Relaxed structures: P63/mmc Ti2AlN(0001) on Pa-3 PdAs2(100)

15 cells of Ti2AlN(0001) on 3 of PdAs2(100), with [11-20] along [011]; the film is strained by −1.0% and −4.8% in the plane and +1.8% along its normal. The learned potential PET-MAD placed the film on the substrate, for up to three pairs of terminations. DFT then relaxed up to 6 Å on each side of the interface, with the rest of the substrate held and the rest of the film rigid, and the same atoms of each slab alone.

The interface (30 Al, 48 As, 30 N, 24 Pd and 60 Ti atoms), relaxed in r2SCAN+rVV10:
192
Lattice="6.01 6.01 0 -12.0201 6.01 0 0 0 38.4" pbc="T T F"
As -0.776 0.868 7.265
As -2.233 3.872 7.263
As 3.777 3.872 7.263
As -6.786 6.878 7.265
As -0.776 6.878 7.265
As -2.233 9.882 7.263
Pd -6.056 3.07 8.015
Pd -0.046 3.07 8.015
Pd -8.971 6.071 8.017
Pd -2.961 6.071 8.017
Pd 3.049 6.071 8.017
Pd -6.056 9.08 8.015
As -3.692 2.389 8.49
As 2.318 2.389 8.49
As -5.325 5.396 8.49
As 0.685 5.396 8.49
As -3.692 8.399 8.49
As -5.325 11.406 8.49
As -0.708 2.295 10.247
As -6.718 8.305 10.247
As -0.708 8.305 10.247
As -8.307 5.301 10.25
As -2.297 5.301 10.25
As 3.713 5.301 10.25
Pd -3.015 2.997 10.918
Pd 2.995 2.997 10.918
Pd -6 6.003 10.921
Pd 0.011 6.003 10.921
Pd -3.015 9.007 10.918
Pd -5.999 12.013 10.921
As -5.3 3.709 11.601
As 0.71 3.709 11.601
As -9.723 6.715 11.602
As -3.713 6.715 11.602
As 2.297 6.715 11.602
As -5.3 9.719 11.601
As -0.708 6.658 13.183
As -2.33 9.654 13.221
As -0.693 0.685 13.272
As -2.329 3.67 13.3
As -6.665 6.659 13.318
As -8.34 9.647 13.252
Pd 0.005 2.974 13.845
Pd -3.022 5.968 13.847
Pd -6.018 8.983 13.845
Pd -8.994 5.938 13.907
Pd 3.003 5.958 13.888
Pd -0.002 8.954 13.862
As 0.675 5.243 14.552
As -9.743 8.219 14.623
As -3.774 8.219 14.552
As -5.319 11.257 14.589
As -3.676 2.255 14.69
As -5.268 5.213 14.68
As -0.883 7.987 15.986
As 3.825 5.037 16.099
As -8.241 5.117 16.18
Pd -0.019 5.914 16.884
Pd -2.971 8.883 16.884
Pd -9.049 8.86 16.982
Pd -6.023 11.82 17.009
Pd -6.043 5.638 17.124
Pd -3.286 2.737 17.245
As -0.936 1.998 17.487
As -5.653 3.219 17.549
As 0.812 3.763 17.592
As 2.426 6.248 17.591
As -9.661 6.521 17.584
As -6.904 7.945 17.582
As -2.204 5 17.666
As -3.936 6.79 17.747
As -5.09 9.746 17.678
Ti -7.843 4.812 19.512
Ti 4.556 6.455 19.642
Ti -1.069 8.043 19.588
Ti 0.524 2.43 19.72
Ti -2.228 3.25 19.716
Ti -5.022 4.072 19.702
Ti 2.525 4.437 19.666
Ti -0.281 5.22 19.668
Ti -10.695 5.613 19.701
Ti -5.826 6.801 19.705
Ti 1.726 7.272 19.676
Ti -8.654 7.65 19.685
Ti -3.813 8.797 19.698
Ti -6.68 9.638 19.675
Ti -3.017 6.011 19.908
N -6.664 3.637 20.812
N -7.48 6.427 20.823
N 0.132 6.849 20.845
N -3.452 10.455 20.821
N -1.061 2.015 20.919
N -3.855 2.846 20.885
N 0.953 4.036 20.91
N 2.934 6.055 20.868
N -10.273 7.234 20.882
N -2.633 7.648 20.927
N -5.466 8.446 20.871
N -8.283 9.254 20.867
N -6.29 11.249 20.868
N -1.822 4.813 20.987
N -4.655 5.643 20.967
Ti -9.064 6.032 22.039
Ti 0.525 8.46 22.04
Ti -2.254 9.276 22.04
Ti 0.146 0.819 22.075
Ti -2.668 1.628 22.074
Ti 2.154 2.829 22.07
Ti -0.644 3.629 22.108
Ti -3.467 4.421 22.129
Ti 4.145 4.842 22.053
Ti -6.299 5.246 22.056
Ti 1.338 5.652 22.059
Ti -1.43 6.463 22.106
Ti -4.269 7.268 22.111
Ti -7.074 8.04 22.061
Ti -5.066 10.05 22.058
Al 0.521 2.459 24.336
Al -2.284 3.26 24.336
Al -5.088 4.061 24.336
Al 2.524 4.462 24.336
Al -7.893 4.863 24.336
Al -0.28 5.263 24.336
Al -10.698 5.664 24.336
Al -3.085 6.065 24.336
Al 4.528 6.465 24.336
Al -5.89 6.866 24.336
Al 1.723 7.267 24.336
Al -8.694 7.667 24.336
Al -1.082 8.068 24.336
Al -3.886 8.869 24.336
Al -6.691 9.671 24.336
Ti 0.127 0.848 26.57
Ti -2.677 1.649 26.57
Ti 2.131 2.851 26.57
Ti -0.674 3.652 26.57
Ti -3.479 4.454 26.57
Ti 4.134 4.854 26.57
Ti -6.283 5.255 26.57
Ti 1.33 5.656 26.57
Ti -9.088 6.056 26.57
Ti -1.475 6.457 26.57
Ti -4.28 7.258 26.57
Ti -7.085 8.06 26.57
Ti 0.528 8.46 26.57
Ti -2.277 9.262 26.57
Ti -5.081 10.063 26.57
N -1.068 2.043 27.762
N -3.873 2.845 27.762
N -6.677 3.646 27.762
N 0.935 4.047 27.762
N -1.869 4.848 27.762
N -4.674 5.649 27.762
N 2.939 6.05 27.762
N -7.479 6.451 27.762
N 0.134 6.851 27.762
N -10.283 7.252 27.762
N -2.671 7.653 27.762
N -5.475 8.454 27.762
N -8.28 9.255 27.762
N -3.472 10.457 27.762
N -6.277 11.259 27.762
Ti 0.541 2.439 28.955
Ti -2.264 3.24 28.955
Ti -5.069 4.042 28.955
Ti 2.544 4.442 28.955
Ti -7.873 4.843 28.955
Ti -0.261 5.244 28.955
Ti -10.678 5.644 28.955
Ti -3.065 6.045 28.955
Ti 4.548 6.446 28.955
Ti -5.87 6.846 28.955
Ti 1.743 7.247 28.955
Ti -8.675 7.648 28.955
Ti -1.062 8.048 28.955
Ti -3.867 8.85 28.955
Ti -6.671 9.651 28.955
Al 0.156 0.827 31.208
Al -2.648 1.628 31.208
Al 2.16 2.83 31.208
Al -0.645 3.631 31.208
Al -3.45 4.433 31.208
Al 4.163 4.833 31.208
Al -6.255 5.234 31.208
Al 1.358 5.635 31.208
Al -9.059 6.035 31.208
Al -1.446 6.436 31.208
Al -4.251 7.237 31.208
Al -7.056 8.039 31.208
Al 0.557 8.44 31.208
Al -2.248 9.241 31.208
Al -5.053 10.042 31.208

The strained slab of P63/mmc Ti2AlN(0001) alone (30 Al, 30 N and 60 Ti atoms), relaxed in r2SCAN+rVV10:
120
Lattice="6.01 6.01 0 -12.0201 6.01 0 0 0 25.6" pbc="T T F"
Ti 0.572 2.442 7.051
Ti -2.232 3.243 7.051
Ti -5.037 4.045 7.051
Ti 2.576 4.446 7.051
Ti -7.842 4.846 7.051
Ti -0.229 5.247 7.051
Ti -10.646 5.647 7.051
Ti -3.034 6.048 7.051
Ti 4.579 6.449 7.051
Ti -5.838 6.849 7.051
Ti 1.774 7.25 7.051
Ti -8.643 7.651 7.051
Ti -1.03 8.052 7.051
Ti -3.835 8.853 7.051
Ti -6.64 9.654 7.051
N -1.036 2.049 8.222
N -3.841 2.851 8.222
N -6.645 3.652 8.222
N 0.968 4.053 8.222
N -1.837 4.854 8.222
N -4.642 5.655 8.222
N 2.971 6.056 8.222
N -7.447 6.457 8.222
N 0.166 6.857 8.222
N -10.251 7.258 8.222
N -2.638 7.659 8.222
N -5.443 8.46 8.222
N -8.248 9.261 8.222
N -3.44 10.463 8.222
N -6.244 11.265 8.222
Ti 0.162 0.853 9.413
Ti -2.642 1.654 9.413
Ti 2.166 2.856 9.413
Ti -0.639 3.658 9.413
Ti -3.444 4.459 9.413
Ti 4.169 4.859 9.413
Ti -6.248 5.26 9.413
Ti 1.364 5.661 9.413
Ti -9.053 6.062 9.413
Ti -1.44 6.462 9.413
Ti -4.245 7.264 9.413
Ti -7.05 8.065 9.413
Ti 0.563 8.466 9.413
Ti -2.242 9.267 9.413
Ti -5.046 10.068 9.413
Al 0.546 2.471 11.679
Al -2.259 3.272 11.679
Al -5.063 4.074 11.679
Al 2.549 4.474 11.679
Al -7.868 4.875 11.679
Al -0.255 5.276 11.679
Al -10.673 5.676 11.679
Al -3.06 6.077 11.679
Al 4.553 6.478 11.679
Al -5.865 6.878 11.679
Al 1.748 7.279 11.679
Al -8.669 7.68 11.679
Al -1.057 8.08 11.679
Al -3.861 8.882 11.679
Al -6.666 9.683 11.679
Ti 0.152 0.86 13.913
Ti -2.652 1.661 13.913
Ti 2.156 2.864 13.913
Ti -0.649 3.665 13.913
Ti -3.454 4.466 13.913
Ti 4.159 4.867 13.913
Ti -6.258 5.268 13.913
Ti 1.355 5.668 13.913
Ti -9.063 6.069 13.913
Ti -1.45 6.47 13.913
Ti -4.255 7.271 13.913
Ti -7.06 8.072 13.913
Ti 0.553 8.473 13.913
Ti -2.252 9.274 13.913
Ti -5.056 10.075 13.913
N -1.043 2.056 15.105
N -3.848 2.857 15.105
N -6.652 3.659 15.105
N 0.96 4.059 15.105
N -1.844 4.861 15.105
N -4.649 5.662 15.105
N 2.964 6.062 15.105
N -7.454 6.463 15.105
N 0.159 6.864 15.105
N -10.258 7.264 15.105
N -2.646 7.665 15.105
N -5.45 8.466 15.105
N -8.255 9.268 15.105
N -3.447 10.47 15.105
N -6.252 11.271 15.105
Ti 0.566 2.451 16.298
Ti -2.239 3.253 16.298
Ti -5.044 4.054 16.298
Ti 2.569 4.455 16.298
Ti -7.848 4.855 16.298
Ti -0.236 5.256 16.298
Ti -10.653 5.657 16.298
Ti -3.04 6.057 16.298
Ti 4.572 6.458 16.298
Ti -5.845 6.859 16.298
Ti 1.768 7.259 16.298
Ti -8.65 7.66 16.298
Ti -1.037 8.061 16.298
Ti -3.842 8.862 16.298
Ti -6.646 9.663 16.298
Al 0.181 0.839 18.551
Al -2.623 1.641 18.551
Al 2.185 2.843 18.551
Al -0.62 3.644 18.551
Al -3.425 4.445 18.551
Al 4.188 4.846 18.551
Al -6.229 5.247 18.551
Al 1.383 5.647 18.551
Al -9.034 6.048 18.551
Al -1.422 6.449 18.551
Al -4.226 7.25 18.551
Al -7.031 8.051 18.551
Al 0.582 8.452 18.551
Al -2.223 9.253 18.551
Al -5.027 10.055 18.551
